Relaxed surfaces of InZn13S13As (R3)

Miller indices refer to the conventional cell with roughly a = 10.2 Å, c = 18.8 Å. A slab's termination, or an adsorbate's site, needn't be the most stable one. Unless it was free, the lattice is the bulk crystal's, which may come from another functional.

A (3-2-18) slab (6 As, 6 In, 78 S and 78 Zn atoms), relaxed in r2SCAN with the first 56 atoms held:
168
Lattice="13.35 0 0 2.2258 22.0267 0 0 0 24.1637" pbc="T T F"
S 5.529 10.251 11.024
Zn 3.35 0.07 11.148
S 12.249 0.683 11.102
S 5.586 0.753 11.084
Zn 5.572 3.14 11.105
In 12.243 3.143 11.113
S 7.826 3.925 11.082
S 1.214 3.957 11.102
Zn 1.161 6.321 11.117
Zn 7.823 6.262 11.064
S 3.345 7.126 11.116
Zn 10.053 9.42 11.062
Zn 3.305 9.45 11.077
S 12.25 10.216 11.068
Zn 5.561 12.66 11.114
S 14.43 13.364 11.134
Zn 7.797 15.678 11.128
Zn 14.492 15.71 11.057
S 9.97 16.503 11.112
S 3.328 16.554 11.13
Zn 3.263 18.885 11.124
As 12.252 19.657 11.097
Zn 12.172 21.995 11.119
S 10.023 7.078 11.157
Zn 12.245 12.552 11.188
S 7.813 13.351 11.154
Zn 10.055 18.857 11.178
S 5.51 19.704 11.213
S 2.182 0.77 13.039
As 4.464 3.923 13.024
Zn 4.384 6.262 13.046
S 6.686 6.976 13.028
S 13.374 7.046 13.011
In 6.68 9.436 13.04
Zn 13.36 9.433 13.031
S 2.264 10.218 13.009
S 9.002 10.25 13.029
Zn 2.261 12.555 12.991
Zn 8.949 12.614 13.044
S 11.133 13.42 13.043
Zn 4.491 15.713 12.989
Zn 11.093 15.743 13.004
S 6.688 16.509 12.995
S 13.317 16.544 12.95
Zn 13.349 18.953 13.041
Zn 8.93 22.004 12.984
S 8.89 0.821 13.057
Zn 2.267 3.124 13.105
Zn 8.825 3.151 13.051
S 11.072 3.971 13.14
Zn 11.138 6.363 13.075
S 4.461 13.371 13.083
Zn 6.683 18.845 13.115
S 2.251 19.644 13.081
S 8.868 19.657 13.061
Zn 2.235 21.971 13.055
As 10.156 6.933 6.776
S 5.666 10.101 7.143
S 14.601 13.39 7.125
S 3.393 16.569 7.124
S 12.337 19.647 7.099
S 5.53 19.73 7.115
S 5.603 0.747 7.179
S 12.272 0.757 7.207
S 1.16 3.913 7.194
S 7.78 3.889 7.161
S 3.376 7.033 7.227
S 12.239 10.089 7.166
S 7.955 13.265 7.159
S 10.095 16.488 7.216
Zn 8.113 6.136 7.603
Zn 10.138 9.091 7.629
Zn 5.893 12.32 7.64
Zn 5.838 2.947 7.696
Zn 12.536 2.952 7.676
Zn 3.672 9.222 7.726
In 12.499 12.395 7.68
Zn 8.152 15.43 7.691
Zn 14.809 15.579 7.704
Zn 3.554 18.717 7.677
Zn 10.413 18.671 7.708
Zn 5.843 21.92 7.728
Zn 1.393 6.105 7.758
Zn 12.518 21.804 7.756
Zn 10.983 6.449 8.978
Zn 6.689 0.075 9.112
Zn 2.254 3.175 9.085
Zn 8.83 3.195 9.067
S 11.068 3.987 9.114
Zn 6.699 9.383 9.072
Zn 13.329 9.37 9.14
As 4.46 13.389 9.14
Zn 4.362 15.731 9.099
In 6.678 18.898 9.137
Zn 13.315 18.91 9.112
Zn 2.233 22.024 9.084
S 2.201 0.818 9.239
S 8.886 0.852 9.2
S 4.44 3.942 9.178
Zn 4.444 6.309 9.16
S 13.307 7.049 9.249
S 6.666 7.051 9.212
S 2.166 10.21 9.163
S 8.889 10.226 9.217
Zn 2.271 12.558 9.185
Zn 8.805 12.554 9.176
Zn 11.123 15.812 9.18
S 6.67 16.436 9.166
S 13.361 16.516 9.171
S 2.221 19.694 9.203
S 8.991 19.726 9.192
S 11.044 13.438 9.33
Zn 10.053 0.02 14.947
S 5.515 0.843 14.876
S 12.237 0.812 14.926
S 1.064 3.948 14.942
S 3.295 7.12 14.938
S 7.77 13.385 14.902
S 9.963 16.542 14.866
Zn 3.281 0.007 14.992
Zn 5.486 3.274 15.048
S 7.773 3.926 14.992
Zn 1.085 6.32 15.005
S 9.979 7.051 14.995
Zn 3.239 9.447 15.029
As 12.242 10.213 14.98
S 5.486 10.272 15.041
S 14.451 13.259 14.957
In 14.501 15.717 14.997
S 3.475 16.556 14.974
Zn 9.998 18.847 14.977
Zn 3.379 18.916 15.031
S 5.583 19.694 14.984
S 12.198 19.71 14.984
Zn 12.248 3.165 15.097
Zn 7.781 6.273 15.055
Zn 10.043 9.42 15.145
Zn 12.14 12.556 15.07
Zn 5.55 12.668 15.069
Zn 7.669 15.779 15.163
Zn 2.531 2.986 16.402
Zn 9.261 3.052 16.426
Zn 4.686 6.074 16.408
Zn 9.159 12.39 16.424
Zn 11.282 15.555 16.412
Zn 13.64 18.754 16.445
Zn 2.545 21.827 16.408
Zn 11.479 6.113 16.45
Zn 6.932 9.22 16.507
Zn 13.661 9.19 16.514
Zn 2.539 12.258 16.478
Zn 6.851 18.52 16.528
In 9.231 21.811 16.463
Zn 4.882 15.513 16.609
S 2.281 0.781 16.923
S 6.675 7.028 16.939
S 9.117 0.826 16.985
S 11.223 3.916 17.021
S 13.476 6.957 17.006
S 2.348 10.105 17.041
S 8.865 10.219 16.999
S 4.452 13.302 16.983
S 11.108 13.413 16.987
S 13.291 16.56 16.984
S 8.966 19.509 16.992
S 2.285 19.648 16.952
S 4.479 3.913 17.057
As 6.912 16.363 17.377

A (14-50) slab (6 As, 6 In, 78 S and 78 Zn atoms), relaxed in r2SCAN with the first 56 atoms held:
168
Lattice="16.7985 0 0 -7.0717 17.5035 0 0 0 24.1311" pbc="T T F"
Zn 12.332 5.007 11.043
S 0.062 5.908 11.024
Zn 13.238 8.789 11.038
S 4.46 0.966 11.105
Zn 11.5 1.235 11.102
S 15.888 2.206 11.08
Zn 6.21 2.495 11.051
As 10.62 3.414 11.102
Zn 0.912 3.687 11.095
S 5.333 4.647 11.116
Zn 7.093 6.184 11.104
S 11.51 7.225 11.098
Zn 1.826 7.549 11.096
S 6.125 8.357 11.101
S 0.865 9.711 11.128
In 7.96 9.996 11.102
S 12.35 10.94 11.14
Zn 2.684 11.189 11.107
S 7.03 12.298 11.102
Zn -2.695 12.471 11.113
Zn 8.882 13.816 11.126
S -3.51 14.648 11.086
Zn 3.575 15.004 11.142
S 7.935 15.944 11.06
Zn -1.83 16.275 11.142
S 2.656 17.139 11.104
Zn 16.762 0.01 11.166
S 1.83 13.409 11.18
S 12.848 0.896 13.043
Zn 3.048 1.257 12.97
S 7.577 2.157 12.951
Zn 14.608 2.433 13.031
S 2.227 3.474 13.024
Zn 9.341 3.799 13.023
S 13.64 4.606 13.028
Zn 3.954 5.038 12.965
In -1.323 6.245 13.029
Zn 10.199 7.438 13.034
S -2.253 8.547 13.029
Zn 4.82 8.72 13.039
S 4.005 10.897 13.013
S -1.348 12.193 12.987
S 10.171 13.388 13.03
S 4.903 14.719 13.032
Zn -4.855 14.988 13.029
S -0.468 15.959 13.007
Zn 6.653 16.247 12.978
As -5.736 17.167 13.029
Zn 1.356 17.439 13.022
S 8.38 5.96 13.055
S 3.066 7.19 13.067
S 9.345 9.658 13.107
Zn -0.402 10.065 13.053
Zn 11.09 11.253 13.069
Zn 5.684 12.524 13.069
Zn 0.406 13.763 13.093
As 12.149 10.939 6.759
S 10.543 3.416 7.107
S 5.293 4.673 7.145
S -0.132 5.97 7.094
S 6.198 8.472 7.105
S 0.744 9.754 7.143
S 1.82 13.422 7.114
S 7.853 15.82 7.145
S 4.345 0.989 7.17
S 15.823 2.336 7.169
S 11.454 7.126 7.213
S 7.044 12.192 7.183
S -3.57 14.741 7.183
S 2.613 17.207 7.209
Zn -3.105 12.502 7.514
Zn 1.4 7.602 7.628
Zn 12.904 8.881 7.595
Zn 7.669 10.058 7.636
In 16.484 0.083 7.656
Zn 11.148 1.364 7.749
Zn 5.868 2.587 7.685
Zn 0.587 3.958 7.738
Zn 11.997 5.02 7.724
Zn 6.712 6.346 7.695
Zn 2.323 11.23 7.701
Zn 3.229 15.119 7.713
Zn -2.166 16.388 7.693
Zn 8.578 13.718 7.765
Zn -1.328 6.282 9.039
Zn 4.859 8.724 8.998
Zn 11.275 11.226 8.973
Zn 8.465 0.051 9.148
Zn 3.177 1.269 9.143
Zn 9.343 3.753 9.116
Zn 4.027 5.004 9.085
As 3.11 7.17 9.145
Zn 10.213 7.43 9.109
S 9.379 9.676 9.111
Zn -0.423 9.937 9.131
Zn 5.753 12.495 9.075
In 0.43 13.721 9.136
Zn -4.777 14.909 9.128
Zn 6.612 16.217 9.139
S 12.884 0.889 9.173
S 7.54 2.182 9.164
Zn 14.537 2.551 9.182
S 2.234 3.395 9.194
S 13.75 4.713 9.182
S 8.396 5.941 9.186
S -2.204 8.428 9.187
S 4.024 10.951 9.187
S -1.419 12.105 9.155
S 4.881 14.669 9.206
S -0.45 16.046 9.205
S 10.222 13.418 9.261
S -5.648 17.149 9.265
S 4.374 0.853 14.934
Zn 11.493 1.293 14.935
S -0.864 2.185 14.949
S 5.304 4.793 14.92
S 6.227 8.448 14.885
S 7.096 12.177 14.887
S -3.487 14.639 14.921
S 8.067 15.907 14.852
S 2.713 17.204 14.937
Zn 0.135 0.011 15.034
In 6.209 2.487 15.006
S 10.647 3.446 14.978
Zn 0.938 3.691 14.993
Zn 12.362 5.039 15.037
Zn 7.168 6.328 15.032
S 11.493 7.179 14.958
S 0.895 9.641 14.952
S -4.421 10.955 14.971
Zn 2.678 11.218 15.041
Zn -2.625 12.459 15.008
As 1.773 13.394 14.997
Zn 8.92 13.653 15.007
Zn 3.497 14.966 14.977
Zn -1.735 16.161 15.001
S 0.07 5.906 15.071
Zn 1.837 7.521 15.057
Zn 13.192 8.785 15.062
Zn 8.062 9.976 15.266
Zn 2.696 1.292 16.443
Zn 14.277 2.678 16.393
Zn 3.599 5.1 16.432
Zn 4.594 8.788 16.417
Zn -0.8 10.121 16.419
Zn 5.422 12.459 16.389
Zn -5.189 15.113 16.375
Zn 0.998 17.458 16.423
Zn 8.992 3.857 16.465
Zn -1.709 6.37 16.484
Zn 0.049 13.804 16.51
In 6.33 16.294 16.481
Zn 9.815 7.683 16.554
Zn 10.663 11.278 16.558
S 2.173 3.433 16.935
S -2.278 8.475 16.94
S 10.142 13.51 16.922
S 12.74 1.067 16.962
S 7.582 2.133 17.019
S 13.623 4.733 16.974
S 8.343 5.917 16.955
S 3.069 7.203 16.987
S 3.966 10.865 16.976
S -1.478 12.179 16.996
S 4.758 14.588 17.016
S -0.574 15.978 16.987
S -5.812 17.194 17.053
As 9.108 9.743 17.401

A (11-20) slab (2 As, 2 In, 26 S and 26 Zn atoms), relaxed in r2SCAN with the first 20 atoms held:
56
Lattice="8.6171 0 0 -3.4483 12.897 0 0 0 24.6522" pbc="T T F"
Zn 3.433 10.21 10.836
Zn 5.226 3.659 10.881
S 6.896 5.334 10.852
S 5.2 11.729 10.872
Zn 7.778 0.931 11.496
S -0.846 8.981 11.522
S 0.898 2.534 11.582
Zn 6.083 7.378 11.625
Zn -0.051 4.558 12.303
Zn -1.703 11.012 12.268
S -0.038 12.634 12.313
S 1.673 6.195 12.384
Zn 2.641 1.847 12.969
S 4.286 3.495 13.036
S 2.604 9.921 12.995
Zn 0.833 8.354 13.052
S 6.809 0.705 13.693
S 5.124 7.116 13.742
Zn 1.666 11.933 13.749
Zn 3.437 5.518 13.805
S 6.212 6.273 7.077
S 0.24 3.593 7.757
S -1.617 9.933 7.795
Zn 4.725 5.104 8.027
Zn 5.752 8.181 8.261
S 0.836 7.227 8.437
S 2.56 0.627 8.531
Zn 7.268 2.344 8.5
Zn -0.705 5.531 8.661
Zn -2.166 11.756 8.975
Zn 1.606 2.514 9.33
Zn 0.082 9.288 9.3
S 1.802 10.766 9.325
S 3.371 4.29 9.475
Zn 0.776 12.716 9.972
As 5.92 1.524 10.1
In 2.436 6.555 10.086
S 4.396 8.11 10.126
S -2.645 10.853 14.417
S -0.885 4.285 14.455
Zn 4.274 9.194 14.537
Zn 5.886 2.735 14.626
Zn -1.572 6.446 14.773
S 1.804 1.689 15.226
Zn 1.14 3.903 15.436
As -0.026 8.054 15.361
In 8.465 0.105 15.46
Zn -0.743 10.244 15.5
S 2.767 5.278 16.009
S 0.869 11.793 15.989
Zn 3.885 1.16 16.248
Zn 2.049 7.412 16.194
S 3.633 8.914 16.723
S 5.338 2.65 16.766
Zn 2.906 11.033 16.94
S 4.367 12.523 17.678

A (02-21) slab (3 As, 3 In, 39 S and 39 Zn atoms), relaxed in r2SCAN with the first 30 atoms held:
84
Lattice="10.1965 0 0 -5.0982 12.925 0 0 0 27.0696" pbc="T T F"
S -0.757 10.596 11.301
Zn 0 1.707 11.469
S 2.202 0.813 11.694
Zn 8.04 4.89 11.849
As 0 3.996 12.004
Zn 5.823 8.07 12.16
S -2.213 7.207 12.323
Zn 3.695 11.188 12.391
S 5.86 10.358 12.595
Zn 6.612 1.485 12.682
S 8.73 0.523 12.934
Zn 4.344 4.572 13.051
S 6.51 3.747 13.229
Zn 2.192 7.686 13.299
S 4.363 6.849 13.519
In 0 10.908 13.621
Zn 2.859 1.199 13.906
S 2.274 9.998 13.858
S 5.098 0.4 14.186
Zn 0.771 4.343 14.186
S 2.925 3.447 14.514
Zn -1.46 7.398 14.534
S 0.742 6.626 14.805
Zn -3.712 10.651 14.848
Zn 9.464 0.794 15.136
S -1.516 9.699 15.136
S 1.472 0.031 15.371
Zn 7.256 4.018 15.417
S -0.757 3.128 15.6
Zn 5.098 7.164 15.768
As 0.281 11.524 7.303
S 2.431 8.142 7.435
Zn 0.478 9.167 7.66
Zn -1.788 12.416 7.916
S 2.988 1.75 8.027
S 0.874 4.894 8.215
Zn 0.984 2.669 8.4
In 4.594 5.508 8.626
S -1.362 7.952 8.64
Zn -1.159 5.615 8.727
S -3.597 11.196 8.891
Zn -3.383 8.924 8.988
S 9.431 1.353 9.147
Zn 4.512 12.015 9.231
S 7.183 4.613 9.521
Zn 7.431 2.381 9.582
Zn 2.934 8.626 9.557
Zn 0.73 11.793 9.637
S 5.126 7.806 9.942
Zn 3.628 2.039 10.234
S 2.877 10.886 10.239
S 5.811 1.111 10.512
Zn 1.456 5.154 10.524
S 3.643 4.3 10.797
Zn -0.666 8.252 10.923
S 1.511 7.484 11.09
Zn -2.903 11.501 11.184
S 7.289 6.271 15.98
Zn 2.922 10.384 16.116
As 5.091 9.471 16.362
Zn 5.695 0.547 16.511
S 2.81 12.669 16.547
S 5.79 2.864 16.849
Zn 3.584 3.67 16.768
Zn 1.389 6.842 17.014
S 3.604 5.991 17.205
S 1.303 9.21 17.401
Zn -0.953 10.169 17.466
Zn 2.218 0.245 17.668
S -0.742 12.367 17.946
In 0.082 3.487 17.993
S 2.301 2.514 18.265
Zn -2.145 6.635 18.252
Zn 9.074 0.256 18.444
S 0.038 5.865 18.57
Zn 6.886 3.445 18.747
Zn 5.921 9.776 18.708
S -2.201 8.866 18.821
Zn 2.815 8.971 18.913
Zn 4.842 6.521 19.064
S -4.407 12.052 19.052
S 8.678 2.242 19.457
S 6.662 5.433 19.73
S 4.47 8.501 20.165
